Relaxed structures: Fm-3m LiCl(100) on P63mc CdSe(11-20)

4 cells of LiCl(100) on 1 of CdSe(11-20), with [01-1] along [0001]; the film is strained by +4.3% and −1.9% in the plane and −0.7% along its normal. The learned potential PET-MAD placed the film on the substrate, for up to three pairs of terminations. DFT then relaxed up to 6 Å on each side of the interface, with the rest of the substrate held and the rest of the film rigid, and the same atoms of each slab alone.

The interface (22 Cd, 32 Cl, 32 Li and 22 Se atoms), relaxed in r2SCAN+rVV10:
108
Lattice="7.0487 0 0 0 7.4971 0 0 0 56" pbc="T T F"
Se 0.739 2.359 6.803
Se 4.264 5.131 6.803
Cd 3.142 2.926 7.499
Cd 6.669 4.565 7.498
Cd 7.027 1.241 9.044
Cd 3.5 6.252 9.044
Se 4.348 1.275 9.139
Se 0.823 6.218 9.138
Se 0.837 2.482 11.252
Cd 3.493 2.511 11.318
Se 4.361 5.013 11.253
Cd 7.017 4.984 11.319
Se 4.394 1.25 13.439
Cd 7.047 1.25 13.439
Se 0.87 6.248 13.439
Cd 3.523 6.248 13.439
Se 0.87 2.499 15.603
Cd 3.523 2.499 15.603
Se 4.394 4.998 15.603
Cd 7.047 4.998 15.603
Se 4.394 1.25 17.767
Cd 7.047 1.25 17.767
Se 0.87 6.248 17.767
Cd 3.523 6.248 17.767
Se 0.87 2.499 19.932
Cd 3.523 2.499 19.932
Se 4.394 4.998 19.932
Cd 7.047 4.998 19.932
Se 4.394 1.25 22.096
Cd 7.047 1.25 22.096
Se 0.87 6.248 22.096
Cd 3.523 6.248 22.096
Cd 3.513 2.518 24.23
Cd 7.034 4.976 24.229
Se 0.853 2.47 24.276
Se 4.378 5.025 24.273
Cd 7.04 1.179 26.446
Se 4.37 1.327 26.427
Se 0.842 6.169 26.425
Cd 3.515 6.316 26.442
Cd 3.191 2.986 28.124
Cd 6.715 4.51 28.123
Se 0.799 2.281 28.67
Se 4.322 5.217 28.67
Cl 2.633 -0.001 31.436
Cl 6.165 7.489 31.437
Li 0.849 1.859 31.499
Cl 2.644 3.705 31.52
Cl 6.159 3.777 31.523
Li 4.38 5.64 31.503
Li 4.425 1.848 31.7
Li 0.901 5.663 31.695
Li 2.63 0.001 33.974
Cl 0.871 1.857 34.026
Li 2.635 3.727 33.994
Li 6.159 3.763 34.002
Cl 4.395 5.628 34.023
Li 6.161 7.488 33.973
Cl 4.406 1.861 34.061
Cl 0.878 5.625 34.061
Li 0.872 1.871 36.542
Li 4.397 1.871 36.542
Cl 2.635 3.745 36.542
Cl 6.159 3.745 36.542
Li 0.872 5.619 36.542
Li 4.397 5.619 36.542
Cl 2.635 7.493 36.542
Cl 6.159 7.493 36.542
Cl 0.872 1.871 39.067
Cl 4.397 1.871 39.067
Li 2.635 3.745 39.067
Li 6.159 3.745 39.067
Cl 0.872 5.619 39.067
Cl 4.397 5.619 39.067
Li 2.635 7.493 39.067
Li 6.159 7.493 39.067
Li 0.872 1.871 41.591
Li 4.397 1.871 41.591
Cl 2.635 3.745 41.591
Cl 6.159 3.745 41.591
Li 0.872 5.619 41.591
Li 4.397 5.619 41.591
Cl 2.635 7.493 41.591
Cl 6.159 7.493 41.591
Cl 0.872 1.871 44.115
Cl 4.397 1.871 44.115
Li 2.635 3.745 44.115
Li 6.159 3.745 44.115
Cl 0.872 5.619 44.115
Cl 4.397 5.619 44.115
Li 2.635 7.493 44.115
Li 6.159 7.493 44.115
Cl 2.634 3.741 46.611
Cl 6.159 3.741 46.611
Cl 2.634 7.49 46.611
Cl 6.159 7.49 46.611
Li 0.883 1.877 46.676
Li 4.407 1.877 46.676
Li 0.883 5.626 46.676
Li 4.407 5.626 46.676
Li 2.637 0 49.024
Li 6.161 0 49.024
Li 2.637 3.749 49.024
Li 6.161 3.749 49.024
Cl 0.875 1.867 49.197
Cl 4.399 1.867 49.197
Cl 0.875 5.616 49.197
Cl 4.399 5.616 49.197

The strained slab of Fm-3m LiCl(100) alone (32 Cl and 32 Li atoms), relaxed in r2SCAN+rVV10:
64
Lattice="7.0487 0 0 0 7.4971 0 0 0 32" pbc="T T F"
Cl 6.16 0.008 7.132
Cl 2.633 3.728 7.137
Cl 6.16 3.752 7.136
Cl 2.637 7.471 7.132
Li 0.862 1.886 7.313
Li 4.398 1.871 7.313
Li 0.876 5.639 7.312
Li 4.392 5.622 7.313
Li 6.156 0.002 9.646
Li 2.63 3.737 9.64
Li 6.154 3.755 9.643
Li 2.631 7.489 9.646
Cl 0.874 1.868 9.717
Cl 4.397 1.87 9.719
Cl 0.873 5.616 9.719
Cl 4.399 5.616 9.717
Li 0.872 1.871 12.213
Li 4.397 1.871 12.213
Cl 2.635 3.745 12.213
Cl 6.159 3.745 12.213
Li 0.872 5.619 12.213
Li 4.397 5.619 12.213
Cl 2.635 7.493 12.213
Cl 6.159 7.493 12.213
Cl 0.872 1.871 14.738
Cl 4.397 1.871 14.738
Li 2.635 3.745 14.738
Li 6.159 3.745 14.738
Cl 0.872 5.619 14.738
Cl 4.397 5.619 14.738
Li 2.635 7.493 14.738
Li 6.159 7.493 14.738
Li 0.872 1.871 17.262
Li 4.397 1.871 17.262
Cl 2.635 3.745 17.262
Cl 6.159 3.745 17.262
Li 0.872 5.619 17.262
Li 4.397 5.619 17.262
Cl 2.635 7.493 17.262
Cl 6.159 7.493 17.262
Cl 0.872 1.871 19.786
Cl 4.397 1.871 19.786
Li 2.635 3.745 19.786
Li 6.159 3.745 19.786
Cl 0.872 5.619 19.786
Cl 4.397 5.619 19.786
Li 2.635 7.493 19.786
Li 6.159 7.493 19.786
Li 0.883 1.877 22.348
Li 4.407 1.877 22.348
Cl 2.634 3.741 22.282
Cl 6.159 3.741 22.282
Li 0.883 5.626 22.348
Li 4.407 5.626 22.348
Cl 2.634 7.49 22.282
Cl 6.159 7.49 22.282
Li 2.637 0 24.695
Li 6.161 0 24.695
Li 2.637 3.749 24.695
Li 6.161 3.749 24.695
Cl 0.875 1.867 24.868
Cl 4.399 1.867 24.868
Cl 0.875 5.616 24.868
Cl 4.399 5.616 24.868
